Relaxed point defects in ZnSnAs2 (I-42d)

Each is one defect in a periodic cell, named by the atoms that it adds and removes. Nearby atoms may have rearranged, and its site needn't be the most stable one. Unless it was free, the lattice is the bulk crystal's, which may come from another functional.

One As vacancy (As23Sn12Zn12, charge -3), relaxed in r2SCAN:
47
Lattice="2.932 -8.7959 -5.8843 2.932 8.7959 -5.8843 8.7959 -2.932 5.8843" pbc="T T T"
Zn 5.879 -2.907 -8.785
Zn 5.737 3.111 -8.617
As 4.444 -4.311 -7.379
As 7.408 -1.556 -7.423
As 4.41 1.525 -7.34
Zn 2.983 -2.961 -5.945
Zn 8.789 -2.928 -5.904
Sn 5.932 -0.086 -5.9
Zn 2.963 2.948 -5.884
Sn 5.552 -6.13 -5.711
Zn 3.327 -8.641 -5.597
As 7.42 -4.461 -4.543
As 13.399 -4.361 -4.454
As 10.177 -1.457 -4.451
As 4.276 -1.484 -4.419
As 7.481 1.464 -4.428
As 4.308 4.421 -4.424
Sn 5.17 -8.418 -3.412
Zn 8.66 -5.909 -2.951
Sn 5.928 -2.985 -3.018
Sn 11.729 -2.971 -2.988
Zn 8.816 -0.019 -2.96
Zn 2.976 0.002 -2.924
Sn 5.86 2.916 -2.929
As 7.208 -7.401 -1.64
As 10.244 -4.579 -1.517
As 7.31 -1.344 -1.477
As 10.282 1.345 -1.481
As 7.357 4.528 -1.481
As 10.443 -10.502 -1.353
As 4.51 -4.551 -1.438
As 1.501 -1.305 -1.408
As 4.366 1.377 -1.442
Sn 8.838 -8.778 -0.131
Zn 6.033 -5.974 -0.054
Sn 3.033 -2.891 0.021
Sn 8.814 -2.947 -0.031
Zn 5.781 -0.041 -0.007
Sn 8.805 2.928 0.035
As 10.419 -7.328 1.465
As 7.194 -4.387 1.473
As 10.407 -1.47 1.462
As 7.165 1.42 1.459
As 4.357 -1.286 1.591
Sn 8.853 -5.825 2.962
Zn 5.878 -2.827 2.978
Sn 8.786 -0.008 2.958

One As vacancy (As23Sn12Zn12, charge +1), relaxed in r2SCAN:
47
Lattice="2.932 -8.7959 -5.8843 2.932 8.7959 -5.8843 8.7959 -2.932 5.8843" pbc="T T T"
Zn 5.922 -2.987 -8.744
Zn 5.587 3.223 -8.577
As 7.403 -1.467 -7.491
As 4.38 1.561 -7.349
As 4.498 -4.396 -7.203
Zn 8.797 -2.911 -5.967
Zn 3.011 -2.947 -5.912
Sn 5.902 -0.017 -5.908
Sn 11.676 -0.015 -5.915
Zn 8.803 2.906 -5.891
Sn 5.856 5.869 -5.86
Sn 5.845 -6.121 -5.615
As 13.317 -4.476 -4.352
As 7.468 -4.387 -4.442
As 4.287 -1.463 -4.422
As 10.095 -1.467 -4.432
As 7.444 1.475 -4.41
As 4.253 4.378 -4.412
Sn 5.868 -8.55 -3.167
Zn 8.847 -5.801 -2.966
Sn 5.9 -2.916 -2.96
Sn 11.708 -2.93 -2.971
Zn 2.999 0.041 -2.953
Zn 8.788 0.015 -2.963
Sn 5.837 2.924 -2.918
As 10.251 -10.356 -1.503
As 7.361 -7.138 -1.505
As 4.428 -4.504 -1.46
As 10.315 -4.543 -1.459
As 1.506 -1.336 -1.51
As 7.379 -1.347 -1.481
As 10.263 1.329 -1.492
As 7.337 4.525 -1.489
As 4.425 1.303 -1.408
Zn 11.438 5.556 -0.254
Sn 8.834 -2.939 -0.008
Zn 5.925 -0.045 -0.022
Zn 11.717 -0.004 -0.012
Sn 8.774 2.897 -0.012
As 10.365 -7.311 1.405
As 7.174 -4.367 1.444
As 4.526 -1.437 1.449
As 10.414 -1.467 1.482
As 7.209 1.44 1.493
Sn 8.768 -5.845 2.918
Zn 5.838 -2.911 2.937
Sn 8.862 0.029 2.963

One As vacancy (As23Sn12Zn12, charge -1), relaxed in r2SCAN:
47
Lattice="2.932 -8.7959 -5.8843 2.932 8.7959 -5.8843 8.7959 -2.932 5.8843" pbc="T T T"
Zn 5.945 -2.92 -8.776
Zn 5.689 3.151 -8.573
As 4.48 -4.256 -7.366
As 7.431 -1.613 -7.336
As 4.42 1.527 -7.323
Zn 3.003 -2.927 -5.956
Zn 8.77 -3.036 -5.867
Sn 5.934 -0.083 -5.878
Sn 11.691 -0.006 -5.905
Zn 2.968 2.933 -5.877
Sn 5.531 -6.125 -5.726
As 7.373 -4.521 -4.485
As 13.362 -4.415 -4.397
As 4.277 -1.48 -4.405
As 10.114 -1.497 -4.423
As 7.485 1.471 -4.425
As 4.304 4.404 -4.413
Sn 5.517 -8.524 -3.085
Zn 8.762 -5.847 -2.959
Sn 5.929 -2.96 -2.997
Sn 11.727 -2.938 -2.962
Zn 8.801 -0.003 -2.952
Zn 3.032 0.061 -2.942
Sn 5.871 2.91 -2.921
As 10.284 -10.322 -1.515
As 7.332 -7.25 -1.529
As 10.264 -4.541 -1.486
As 1.561 -1.338 -1.494
As 7.325 -1.33 -1.473
As 10.312 1.328 -1.495
As 7.365 4.54 -1.49
As 4.48 -4.509 -1.434
As 4.387 1.391 -1.417
Zn 11.52 5.634 -0.266
Zn 5.97 -5.913 -0.015
Sn 8.82 -2.914 -0.02
Zn 5.823 -0.022 -0.015
Sn 8.814 2.916 -0.029
Sn 3.009 -2.903 0.061
As 10.441 -7.345 1.422
As 7.196 1.472 1.443
As 7.216 -4.368 1.473
As 10.414 -1.457 1.477
As 4.448 -1.337 1.56
Sn 8.844 -5.849 2.92
Zn 5.848 -2.867 2.91
Sn 8.853 0.091 2.921

One As vacancy (As23Sn12Zn12, charge -2, atomic moments summing to 0.5 μB), relaxed in r2SCAN:
47
Lattice="2.932 -8.7959 -5.8843 2.932 8.7959 -5.8843 8.7959 -2.932 5.8843" pbc="T T T"
Zn 5.886 -2.904 -8.788
Zn 5.635 3.171 -8.595
As 4.449 -4.302 -7.397
As 7.407 -1.611 -7.363
As 4.398 1.53 -7.324
Zn 2.991 -2.957 -5.975
Zn 8.773 -2.998 -5.868
Sn 5.93 -0.076 -5.893
Zn 2.957 2.946 -5.867
Sn 5.491 -6.172 -5.756
Zn 3.246 -8.647 -5.704
As 7.357 -4.521 -4.531
As 13.427 -4.329 -4.435
As 4.264 -1.485 -4.435
As 10.133 -1.486 -4.425
As 7.478 1.469 -4.419
As 4.307 4.424 -4.414
Sn 5.371 -8.575 -3.275
Zn 8.696 -5.881 -2.972
Sn 5.912 -2.979 -3.027
Sn 11.733 -2.961 -2.976
Zn 3.009 0.027 -2.943
Zn 8.81 -0.005 -2.947
Sn 5.866 2.924 -2.917
As 7.239 -7.328 -1.612
As 10.243 -4.568 -1.515
As 4.475 -4.544 -1.463
As 7.315 -1.351 -1.492
As 10.3 1.351 -1.479
As 7.365 4.538 -1.472
As 10.394 -10.443 -1.39
As 1.547 -1.294 -1.423
As 4.381 1.376 -1.435
Sn 8.77 -8.813 -0.094
Zn 5.98 -5.945 -0.038
Sn 3.035 -2.906 0.032
Sn 8.818 -2.933 -0.033
Zn 5.822 -0.031 -0.024
Sn 8.839 2.951 0.02
As 10.389 -7.32 1.418
As 7.182 1.459 1.441
As 7.206 -4.38 1.463
As 10.401 -1.464 1.472
As 4.455 -1.349 1.566
Sn 8.785 0.027 2.937
Sn 8.849 -5.809 2.961
Zn 5.893 -2.869 2.963

One Zn vacancy (As24Sn12Zn11, charge -2), relaxed in r2SCAN:
47
Lattice="2.932 -8.7959 -5.8843 2.932 8.7959 -5.8843 8.7959 -2.932 5.8843" pbc="T T T"
Zn 5.808 -2.858 -8.916
As 4.404 -4.257 -7.401
As 7.325 -1.595 -7.379
As 4.399 1.596 -7.376
Sn 5.786 -5.894 -5.862
Zn 2.939 -2.967 -5.897
Zn 8.795 -2.929 -5.901
Sn 5.85 -0.01 -5.894
Zn 2.938 2.93 -5.887
As 4.147 -7.522 -4.599
As 13.424 -4.222 -4.548
As 7.439 -4.406 -4.431
As 4.242 -1.472 -4.398
As 10.139 -1.476 -4.408
As 7.449 1.462 -4.403
As 4.282 4.415 -4.424
Sn 5.825 -8.744 -2.995
Zn 3.007 -5.963 -3.04
Sn 11.755 -2.984 -2.968
Zn 8.78 -5.868 -2.947
Sn 5.86 -2.943 -2.945
Zn 2.858 -0.067 -2.868
Zn 8.812 -0.003 -2.941
Sn 5.857 2.946 -2.927
As 7.322 -7.208 -1.463
As 4.403 -4.568 -1.488
As 10.251 -4.535 -1.462
As 7.323 -1.333 -1.467
As 4.371 1.343 -1.469
As 10.269 1.347 -1.468
As 7.354 4.536 -1.467
As 10.433 -10.481 -1.303
As 1.348 -1.265 -1.32
Sn 8.823 -8.847 -0.053
Sn 2.939 -2.903 -0.05
Zn 5.885 -5.855 0.024
Sn 8.797 -2.928 0.014
Zn 5.836 0.005 0.004
Sn 8.853 2.976 0.048
As 10.392 -7.366 1.465
As 7.222 -4.401 1.514
As 4.545 -1.48 1.508
As 10.39 -1.462 1.501
As 7.2 1.477 1.457
Sn 8.878 -5.848 2.978
Zn 5.962 -2.859 3.03
Sn 8.734 -0.024 2.975

One Zn vacancy (As24Sn12Zn11, charge -1, atomic moments summing to 0.6 μB), loosely relaxed in r2SCAN:
47
Lattice="2.932 -8.7959 -5.8843 2.932 8.7959 -5.8843 8.7959 -2.932 5.8843" pbc="T T T"
Zn 5.802 -2.838 -8.906
As 4.41 -4.254 -7.396
As 7.321 -1.594 -7.373
As 4.397 1.587 -7.372
Sn 5.791 -5.893 -5.861
Zn 8.792 -2.93 -5.899
Sn 5.85 -0.012 -5.886
Sn 11.745 -0.042 -5.907
Zn 2.938 2.934 -5.889
Zn 8.808 2.932 -5.852
As 4.141 -7.546 -4.625
As 13.432 -4.213 -4.566
As 7.439 -4.408 -4.427
As 4.242 -1.487 -4.401
As 10.134 -1.483 -4.405
As 7.445 1.462 -4.402
As 4.267 4.405 -4.408
Sn 5.818 -8.741 -2.974
Zn 2.991 -5.977 -3.02
Sn 11.759 -2.984 -2.969
Zn 8.787 -5.864 -2.95
Sn 5.869 -2.944 -2.937
Zn 2.896 -0.009 -2.912
Zn 8.81 -0.006 -2.943
Sn 5.862 2.943 -2.921
As 7.327 -7.195 -1.465
As 4.391 -4.569 -1.495
As 10.256 -4.54 -1.468
As 7.329 -1.335 -1.465
As 4.38 1.345 -1.463
As 10.255 1.339 -1.461
As 7.346 4.529 -1.458
As 1.436 -1.283 -1.378
As 10.385 -10.47 -1.348
Zn 11.732 -5.898 -0.017
Sn 2.951 -2.925 0.017
Sn 8.8 -2.934 0.005
Zn 5.859 0.013 -0.003
Sn 8.852 2.978 0.055
As 10.403 -7.355 1.477
As 7.208 -4.398 1.501
As 10.383 -1.452 1.484
As 4.553 -1.45 1.509
As 7.202 1.478 1.464
Sn 8.837 -5.855 2.99
Zn 5.926 -2.891 3.017
Sn 8.749 -0.014 2.974

One Sn vacancy (As24Sn11Zn12, charge -4), loosely relaxed in r2SCAN:
47
Lattice="2.932 -8.7959 -5.8843 2.932 8.7959 -5.8843 8.7959 -2.932 5.8843" pbc="T T T"
Zn 5.878 -0.001 -11.731
Zn 6.017 -2.848 -8.696
Sn 8.73 -0.114 -8.744
Zn 5.736 2.846 -8.698
As 4.401 -4.243 -7.33
As 7.161 -1.354 -7.129
As 4.566 1.374 -7.121
Zn 8.695 -2.857 -6.005
Zn 3.032 2.89 -6
Sn 5.872 -5.878 -5.881
Sn 11.706 0.013 -5.876
Sn 5.865 5.824 -5.882
Zn 3.003 -2.809 -5.773
Zn 8.71 2.794 -5.781
As 7.176 1.254 -4.663
As 4.517 -1.268 -4.627
As 4.283 -7.331 -4.365
As 7.444 -4.37 -4.408
As 10.104 -1.477 -4.426
As 4.252 4.396 -4.376
As 13.332 -4.388 -4.345
Zn 3.022 -0.137 -3.064
Zn 8.697 0.135 -3.106
Sn 5.966 2.853 -3.05
Zn 8.79 -5.846 -2.95
Sn 5.728 -2.881 -3.024
Zn 8.785 5.847 -2.95
Sn 11.79 -2.792 -2.861
Sn 11.73 2.926 -2.941
As 10.266 -10.388 -1.468
As 7.315 -7.205 -1.495
As 4.406 -4.567 -1.456
As 10.286 -4.521 -1.486
As 1.485 -1.33 -1.476
As 7.329 -1.348 -1.547
As 4.392 1.34 -1.518
As 10.232 1.323 -1.493
As 7.302 4.527 -1.466
Zn 5.872 -0.01 -0.066
Sn 8.784 -2.927 -0.037
Sn 8.818 2.969 0.004
As 10.419 -7.328 1.48
As 7.192 -4.425 1.451
As 4.529 -1.457 1.457
As 10.416 -1.476 1.453
As 7.209 1.456 1.457
Sn 8.834 -0.002 2.941

One Sn vacancy (As24Sn11Zn12, charge -3, atomic moments summing to 0.6 μB), loosely relaxed in r2SCAN:
47
Lattice="2.932 -8.7959 -5.8843 2.932 8.7959 -5.8843 8.7959 -2.932 5.8843" pbc="T T T"
Zn 5.885 -0.002 -11.747
Zn 5.911 -2.9 -8.764
Sn 8.745 -0.054 -8.775
Zn 5.792 2.89 -8.734
As 4.38 -4.259 -7.326
As 7.191 -1.469 -7.25
As 4.595 1.419 -7.186
Sn 5.881 -5.873 -5.889
Zn 8.717 -2.869 -5.901
Zn 3.013 2.874 -5.945
Sn 5.864 5.835 -5.887
Zn 3.008 -2.81 -5.761
Zn 8.717 2.805 -5.765
As 4.522 -1.287 -4.609
As 7.175 1.282 -4.644
As 4.276 -7.316 -4.388
As 7.434 -4.38 -4.388
As 13.314 -4.387 -4.386
As 10.123 -1.447 -4.4
As 4.267 4.384 -4.387
Zn 3.027 -0.121 -3.061
Zn 8.69 0.133 -3.084
Sn 5.736 -2.881 -3.005
Sn 5.959 2.862 -3.023
Zn 8.804 -5.854 -2.943
Sn 11.786 -2.829 -2.87
Zn 8.784 5.852 -2.942
As 10.271 -10.393 -1.471
As 7.319 -7.193 -1.475
As 10.286 -4.527 -1.473
As 1.493 -1.326 -1.483
As 7.32 -1.339 -1.535
As 4.394 1.339 -1.515
As 10.246 1.311 -1.49
As 7.285 4.552 -1.459
As 4.419 -4.555 -1.44
Zn 5.861 -0.013 -0.054
Sn 8.791 -8.781 0.001
Sn 8.774 -2.928 -0.042
Sn 8.801 2.956 -0.004
As 10.416 -7.32 1.482
As 7.189 -4.418 1.461
As 4.521 -1.462 1.471
As 10.404 -1.489 1.456
As 7.201 1.452 1.453
Sn 8.8 -5.864 2.947
Sn 8.824 -0.004 2.934

One interstitial As atom (As25Sn12Zn12, charge +1), loosely relaxed in r2SCAN:
49
Lattice="2.932 -8.7959 -5.8843 2.932 8.7959 -5.8843 8.7959 -2.932 5.8843" pbc="T T T"
Zn 5.998 -3.093 -8.741
As 7.356 -1.602 -7.361
As 4.447 1.576 -7.367
As 4.441 -4.217 -7.267
Sn 6.046 -5.738 -5.935
Zn 8.861 -2.886 -5.917
Sn 5.903 0 -5.88
Zn 2.976 2.902 -5.917
Zn 2.946 -2.849 -5.847
Sn 5.932 5.853 -5.82
Zn 2.861 7.925 -5.737
As 10.215 -1.465 -4.47
As 7.559 -4.289 -4.39
As 4.286 -1.415 -4.373
As 7.542 1.436 -4.425
As 4.322 4.331 -4.421
As 4.537 -6.95 -4.231
As 13.128 -4.872 -4.228
Sn 11.805 -2.955 -3.002
Zn 8.877 -0.043 -2.977
Sn 5.95 2.9 -2.966
Sn 5.902 -8.821 -2.935
Zn 8.834 -5.805 -2.937
Sn 5.904 -2.881 -2.929
Zn 2.971 0.098 -2.926
Zn 8.863 5.801 -2.898
Zn 2.893 -5.683 -2.802
As 10.258 -10.157 -1.556
As 7.271 -7.079 -1.524
As 10.301 -4.489 -1.468
As 1.574 -1.36 -1.456
As 7.38 -1.299 -1.469
As 4.471 1.343 -1.451
As 10.318 1.3 -1.505
As 7.364 4.52 -1.465
As 4.463 -4.465 -1.414
Sn 8.695 2.759 -0.076
Sn 8.745 -8.61 -0.029
Zn 5.878 -5.826 0.027
Sn 8.828 -2.905 -0.004
Zn 5.864 -0.071 0.006
As 11.169 -10.372 0.734
As 10.404 -7.238 1.489
As 7.24 -4.365 1.478
As 4.599 -1.491 1.548
As 10.424 -1.433 1.475
As 7.111 1.423 1.478
Sn 8.895 0.143 2.887
Sn 8.819 -5.817 2.951

One interstitial As atom (As25Sn12Zn12, charge +3), loosely relaxed in r2SCAN:
49
Lattice="2.932 -8.7959 -5.8843 2.932 8.7959 -5.8843 8.7959 -2.932 5.8843" pbc="T T T"
As 5.06 1.666 -9.987
Zn 5.93 -2.959 -8.887
Sn 8.862 -0.073 -8.723
As 4.429 -4.239 -7.43
As 7.357 -1.678 -7.359
As 4.387 1.49 -7.394
Sn 5.948 -5.739 -5.969
Sn 11.668 -0.056 -5.987
Zn 8.837 -2.993 -5.908
Zn 3.065 -2.928 -5.915
Sn 5.968 -0.046 -5.895
Zn 2.934 3.03 -5.884
Zn 8.875 2.898 -5.794
As 4.482 -7.536 -4.623
As 7.509 -4.395 -4.382
As 13.353 -4.435 -4.432
As 10.135 -1.523 -4.424
As 4.292 -1.437 -4.421
As 7.51 1.44 -4.404
As 4.345 4.396 -4.443
Zn 8.825 -5.911 -2.968
Sn 11.612 -3.117 -2.954
Sn 5.949 -2.85 -2.973
Zn 8.827 -0.045 -2.966
Zn 2.994 0.059 -2.975
Sn 5.898 2.901 -2.956
Zn 8.814 5.811 -2.956
Sn 11.751 2.914 -2.906
Zn 2.877 -5.35 -2.491
As 1.596 -1.388 -1.557
As 10.287 -10.407 -1.54
As 7.323 -7.158 -1.473
As 7.378 -1.299 -1.451
As 4.422 1.335 -1.458
As 10.273 1.304 -1.512
As 7.351 4.512 -1.5
As 10.211 -4.638 -1.383
As 4.607 -4.368 -1.301
Sn 8.811 2.91 -0.058
Sn 8.824 -2.911 0.004
Zn 5.916 0.043 -0.012
Sn 3.012 -2.84 0.089
As 10.416 -7.356 1.385
As 10.469 -1.462 1.431
As 7.28 -4.397 1.492
As 4.634 -1.4 1.521
As 7.244 1.472 1.456
Sn 8.848 -0.003 2.887
Zn 8.829 -3.086 5.69

One interstitial As atom (As25Sn12Zn12, charge -1), loosely relaxed in r2SCAN:
49
Lattice="2.932 -8.7959 -5.8843 2.932 8.7959 -5.8843 8.7959 -2.932 5.8843" pbc="T T T"
Zn 5.927 -2.874 -8.841
Sn 8.801 0.001 -8.805
As 4.475 -4.249 -7.407
As 7.359 -1.588 -7.313
As 4.3 1.806 -7.244
Zn 3.048 -2.85 -6.008
Sn 5.844 -5.861 -5.856
Zn 8.786 -2.987 -5.923
Zn 14.628 -2.968 -5.851
Sn 5.863 0.078 -5.94
Zn 8.76 2.947 -5.872
Sn 5.833 5.835 -5.863
Zn 2.87 2.868 -5.524
As 10.109 -1.526 -4.491
As 4.238 -7.34 -4.382
As 7.447 -4.385 -4.389
As 4.299 -1.418 -4.44
As 7.47 1.472 -4.4
As 4.369 4.354 -4.261
As 13.285 -4.229 -4.19
Zn 2.884 -5.816 -2.957
Zn 8.713 -0.077 -3.032
Zn 8.733 -5.835 -2.865
Sn 5.841 -2.902 -2.941
Zn 2.973 -0.049 -2.877
Zn 8.812 5.873 -2.905
Sn 11.689 -2.762 -2.828
Sn 5.98 2.911 -2.828
As 10.808 0.759 -2.226
As 4.38 -4.524 -1.477
As 10.246 -4.47 -1.462
As 1.45 -1.358 -1.477
As 7.305 -1.295 -1.464
As 10.261 -10.399 -1.435
As 7.299 -7.191 -1.415
As 4.401 1.34 -1.427
As 7.392 4.532 -1.395
As 10.89 2.186 -0.26
Sn 8.816 -8.781 0.016
Sn 8.743 -2.915 0
Zn 5.822 -0.016 0.033
Sn 8.65 3.069 0.326
As 10.578 -7.289 1.28
As 7.159 -4.377 1.455
As 4.517 -1.492 1.504
As 10.304 -1.568 1.605
As 7.067 1.429 1.59
Sn 8.896 -5.879 2.719
Sn 8.768 0.021 2.996

One interstitial As atom (As25Sn12Zn12, charge +2, atomic moments summing to 0.6 μB), loosely relaxed in r2SCAN:
49
Lattice="2.932 -8.7959 -5.8843 2.932 8.7959 -5.8843 8.7959 -2.932 5.8843" pbc="T T T"
As 5.306 1.602 -9.877
Zn 5.899 -3.002 -8.853
Sn 8.934 -0.114 -8.674
As 4.412 -4.268 -7.36
As 7.36 -1.7 -7.353
As 4.456 1.484 -7.424
Sn 5.944 -5.797 -5.911
Zn 8.838 -3 -5.885
Zn 3.025 -2.869 -5.917
Sn 5.992 -0.045 -5.886
Zn 2.979 3.035 -5.936
Zn 8.858 2.91 -5.837
As 4.602 -7.731 -4.655
As 13.322 -4.518 -4.437
As 7.509 -4.406 -4.361
As 10.152 -1.507 -4.438
As 4.306 -1.423 -4.422
As 7.522 1.461 -4.406
As 4.336 4.391 -4.437
Sn 11.655 -3.075 -2.986
Sn 5.932 -2.864 -2.959
Zn 8.844 -0.032 -2.979
Zn 2.988 0.063 -2.974
Sn 5.906 2.911 -2.951
Zn 8.817 -5.925 -2.945
Zn 8.789 5.834 -2.935
Zn 2.754 -5.168 -2.641
As 1.548 -1.362 -1.562
As 10.289 -10.413 -1.52
As 7.378 -1.287 -1.476
As 4.435 1.337 -1.465
As 10.294 1.324 -1.542
As 7.361 4.496 -1.471
As 7.37 -7.19 -1.419
As 10.229 -4.59 -1.436
As 4.54 -4.404 -1.348
Zn 11.654 5.637 -0.182
Sn 8.836 -8.836 -0.006
Sn 8.827 -2.897 -0.021
Zn 5.903 0.007 -0.013
Sn 8.788 2.842 -0.036
Sn 2.98 -2.845 0.063
As 10.315 -7.14 1.397
As 7.192 -4.311 1.444
As 10.483 -1.447 1.404
As 4.623 -1.443 1.507
As 7.215 1.424 1.481
Sn 8.732 -5.768 2.919
Sn 8.859 -0.021 2.907

One interstitial Zn atom (As24Sn12Zn13, charge +2), relaxed in r2SCAN:
49
Lattice="2.932 -8.7959 -5.8843 2.932 8.7959 -5.8843 8.7959 -2.932 5.8843" pbc="T T T"
Zn 5.887 -2.924 -8.824
Sn 8.79 -0.006 -8.834
Zn 5.878 2.927 -8.809
As 7.318 -1.58 -7.352
As 4.46 -4.268 -7.336
As 4.388 1.628 -7.343
Zn 2.944 -8.764 -5.866
Sn 5.885 -5.898 -5.879
Zn 2.957 -2.981 -5.897
Zn 8.769 -2.88 -5.877
Sn 5.862 0.02 -5.895
Sn 11.708 0.002 -5.874
Zn 8.795 2.895 -5.902
Zn 2.975 2.991 -5.899
As 4.249 -1.468 -4.459
As 4.275 -7.322 -4.402
As 7.476 -4.402 -4.438
As 13.368 -4.344 -4.362
As 10.121 -1.459 -4.393
As 7.456 1.467 -4.406
As 4.271 4.428 -4.407
Sn 5.792 -3.002 -3.025
Zn 8.794 0.011 -2.958
Sn 5.871 2.951 -2.957
Zn 8.733 -5.831 -2.908
Sn 11.732 -2.901 -2.927
Zn 3.001 -0.06 -2.905
Zn 8.777 5.872 -2.946
As 7.327 -7.216 -1.48
As 10.317 -4.593 -1.504
As 4.398 -4.542 -1.454
As 7.316 -1.439 -1.503
As 1.456 -1.308 -1.46
As 4.424 1.335 -1.488
As 10.268 1.441 -1.478
As 7.277 4.595 -1.479
As 10.221 -10.428 -1.435
Sn 8.762 -3.105 -0.03
Sn 2.94 -2.92 -0.016
Zn 5.826 -0.058 -0.037
Zn 8.803 -0.01 0.04
Sn 8.824 3.112 -0.007
As 10.328 -1.476 1.442
As 7.275 1.45 1.434
As 10.423 -7.362 1.459
As 7.146 -4.449 1.5
As 4.528 -1.469 1.476
Sn 8.88 -5.826 2.873
Sn 8.797 -0.014 3.092

One interstitial Sn atom (As24Sn13Zn12, charge +4), loosely relaxed in r2SCAN:
49
Lattice="2.932 -8.7959 -5.8843 2.932 8.7959 -5.8843 8.7959 -2.932 5.8843" pbc="T T T"
Sn 8.794 0.021 -8.801
Zn 5.929 -2.955 -8.697
As 4.364 -4.245 -7.356
As 7.293 -1.527 -7.32
As 4.42 1.642 -7.333
Zn 2.97 -8.652 -5.919
Sn 5.834 -5.809 -5.86
Zn 8.689 -2.917 -5.874
Zn 8.831 2.877 -5.893
Sn 5.812 0.001 -5.821
Sn 2.901 5.719 -5.813
As 13.213 -4.279 -4.476
As 10.183 -1.558 -4.453
As 4.286 -7.322 -4.395
As 7.444 -4.383 -4.397
As 4.216 -1.503 -4.369
As 7.521 1.41 -4.399
As 4.478 4.362 -4.272
Zn 8.721 -0.24 -3.052
Zn 2.927 -5.877 -2.971
Zn 3.011 0.116 -3.033
Zn 8.732 -5.853 -2.935
Sn 5.861 -2.944 -2.926
Zn 8.814 5.837 -2.938
Sn 5.951 2.686 -2.783
Sn 11.619 -2.876 -2.746
As 7.177 4.635 -1.559
As 10.271 -10.41 -1.524
As 7.348 -7.224 -1.453
As 4.463 -4.642 -1.512
As 10.098 1.416 -1.53
As 10.199 -4.579 -1.43
As 1.478 -1.506 -1.422
As 7.3 -1.336 -1.444
As 4.322 1.272 -1.355
Sn 8.813 -8.845 -0.044
Zn 11.72 -5.851 -0.011
Sn 3.233 -3.006 0.049
Sn 8.768 -2.93 -0.014
Zn 11.702 -0.128 0.047
Zn 5.881 -0.007 0.022
Sn 8.5 3.06 -0.002
As 10.43 -7.405 1.406
As 7.147 -4.377 1.426
As 10.314 -1.462 1.515
As 7.118 1.477 1.503
As 4.597 -1.413 1.551
Sn 8.775 -5.907 2.691
Sn 8.758 0.054 2.944

One interstitial Sn atom (As24Sn13Zn12, charge +2), loosely relaxed in r2SCAN:
49
Lattice="2.932 -8.7959 -5.8843 2.932 8.7959 -5.8843 8.7959 -2.932 5.8843" pbc="T T T"
Zn 5.928 -0.016 -11.714
Zn 6.036 -2.797 -8.689
As 4.498 1.536 -7.464
As 4.38 -4.327 -7.32
As 7.415 -1.489 -7.275
Zn 3.049 2.795 -6.084
Sn 5.902 -5.889 -5.873
Sn 5.869 0.023 -5.85
Zn 8.755 -2.903 -5.814
Sn 11.683 0.023 -5.817
As 13.277 -4.392 -4.452
As 4.363 4.424 -4.483
As 4.278 -7.312 -4.394
As 7.483 -4.424 -4.396
As 4.289 -1.492 -4.425
As 10.112 -1.464 -4.37
As 7.484 1.485 -4.41
Zn 2.979 -5.806 -2.969
Zn 2.978 -0.043 -2.957
Zn 8.733 -0.041 -2.95
Sn 5.826 2.869 -2.961
Sn 5.909 -8.731 -2.935
Zn 8.832 -5.883 -2.946
Sn 5.884 -2.948 -2.949
Sn 11.698 -2.95 -2.934
As 7.125 4.67 -1.605
As 4.421 -4.526 -1.468
As 10.26 -4.544 -1.464
As 1.471 -1.297 -1.478
As 7.307 -1.339 -1.465
As 4.393 1.297 -1.469
As 10.192 1.378 -1.542
As 7.363 -7.162 -1.449
As 10.104 -10.562 -1.286
Sn 8.589 3.099 -0.208
Sn 3.012 -2.848 -0.064
Zn 5.88 -5.845 -0.003
Zn 11.725 -5.844 -0.003
Sn 8.765 -2.953 -0.032
Zn 5.887 0.012 -0.007
As 10.407 -7.316 1.478
As 7.193 -4.393 1.478
As 10.37 -1.523 1.49
As 4.551 -1.41 1.477
As 7.237 1.428 1.486
Sn 10.376 1.452 1.473
Sn 8.823 -5.831 2.931
Zn 5.834 -2.936 2.889
Sn 8.621 -0.234 3.142

One interstitial Sn atom (As24Sn13Zn12, charge +3, atomic moments summing to 0.6 μB), relaxed in r2SCAN:
49
Lattice="2.932 -8.7959 -5.8843 2.932 8.7959 -5.8843 8.7959 -2.932 5.8843" pbc="T T T"
Sn 8.792 -0.006 -8.801
Zn 5.868 -2.949 -8.726
As 4.37 -4.276 -7.34
As 7.298 -1.567 -7.336
As 4.41 1.647 -7.336
Zn 2.947 -8.705 -5.882
Sn 5.847 -5.846 -5.862
Zn 8.701 -2.928 -5.876
Sn 5.824 -0.002 -5.859
Sn 11.732 -0.045 -5.916
Zn 2.914 2.838 -5.851
Zn 8.824 2.879 -5.896
Sn 2.927 5.838 -5.845
As 4.285 -7.344 -4.392
As 7.45 -4.402 -4.398
As 4.235 -1.487 -4.396
As 10.116 -1.492 -4.446
As 7.491 1.433 -4.416
As 13.195 -4.307 -4.336
As 4.417 4.312 -4.31
Zn 2.926 -5.884 -2.973
Zn 8.691 -0.16 -3.032
Zn 3.016 0.11 -3.035
Zn 8.745 -5.852 -2.918
Sn 5.866 -2.937 -2.948
Zn 8.814 5.828 -2.927
Sn 11.588 -2.818 -2.789
Sn 5.971 2.761 -2.798
As 10.263 -10.433 -1.49
As 7.339 -7.23 -1.458
As 4.464 -4.629 -1.525
As 1.551 -1.406 -1.52
As 10.14 1.37 -1.516
As 7.251 4.604 -1.487
As 10.212 -4.55 -1.438
As 7.293 -1.334 -1.445
As 4.364 1.288 -1.388
Zn 11.724 -5.846 -0.019
Sn 3.18 -3.012 0.021
Sn 8.762 -2.929 -0.011
Zn 5.859 -0.027 0.032
Sn 8.55 2.992 0.057
As 10.43 -7.394 1.404
As 7.146 -4.385 1.427
As 4.575 -1.454 1.545
As 10.33 -1.464 1.491
As 7.109 1.431 1.537
Sn 8.791 -5.892 2.709
Sn 8.768 0.009 2.965
